Relaxed crystal structures

Th5OsPt4 (I4/m), relaxed in r2SCAN+rVV10:
{"group": "I4/m", "cell": {"a": 9.281, "c": 5.876}, "sites": [["Th", "2a", 0, 0, 0], ["Th", "8h", 0.2104, 0.4014, 0], ["Os", "2b", 0, 0, 0.5], ["Pt", "8h", 0.0958, 0.6965, 0]]}

Dy5Bi4Te (I4/m), relaxed in r2SCAN+rVV10:
{"group": "I4/m", "cell": {"a": 9.862, "c": 6.234}, "sites": [["Dy", "2a", 0, 0, 0], ["Dy", "8h", 0.1974, 0.3991, 0], ["Bi", "8h", 0.1005, 0.7011, 0], ["Te", "2b", 0, 0, 0.5]]}

Th5Ge4As (I4/m), relaxed in r2SCAN+rVV10:
{"group": "I4/m", "cell": {"a": 9.587, "c": 6.058}, "sites": [["Th", "2a", 0, 0, 0], ["Th", "8h", 0.1989, 0.3999, 0], ["Ge", "8h", 0.1004, 0.7012, 0], ["As", "2b", 0, 0, 0.5]]}

Nd5Sb4Te (I4/m), relaxed in r2SCAN+rVV10:
{"group": "I4/m", "cell": {"a": 10.066, "c": 6.36}, "sites": [["Nd", "2a", 0, 0, 0], ["Nd", "8h", 0.195, 0.3983, 0], ["Sb", "8h", 0.1011, 0.7014, 0], ["Te", "2b", 0, 0, 0.5]]}

CaNdTe2 (P4/nmm), relaxed in r2SCAN+rVV10:
{"group": "P4/nmm", "origin": 2, "cell": {"a": 4.454, "c": 12.761}, "sites": [["Ca", "2c", 0.25, 0.25, 0.1197], ["Te", "2c", 0.25, 0.25, 0.364], ["Nd", "2c", 0.25, 0.25, 0.6119], ["Te", "2c", 0.25, 0.25, 0.8717]]}

CaNdTe2 (P4/mmm), relaxed in r2SCAN+rVV10:
{"group": "P4/mmm", "cell": {"a": 4.471, "c": 6.338}, "sites": [["Ca", "1a", 0, 0, 0], ["Te", "1c", 0.5, 0.5, 0], ["Nd", "1d", 0.5, 0.5, 0.5], ["Te", "1b", 0, 0, 0.5]]}

CaNdTe2 (P4/nmm), relaxed in r2SCAN:
{"group": "P4/nmm", "origin": 2, "cell": {"a": 4.476, "c": 12.836}, "sites": [["Ca", "2c", 0.25, 0.25, 0.1199], ["Te", "2c", 0.25, 0.25, 0.3644], ["Nd", "2c", 0.25, 0.25, 0.6118], ["Te", "2c", 0.25, 0.25, 0.8719]]}
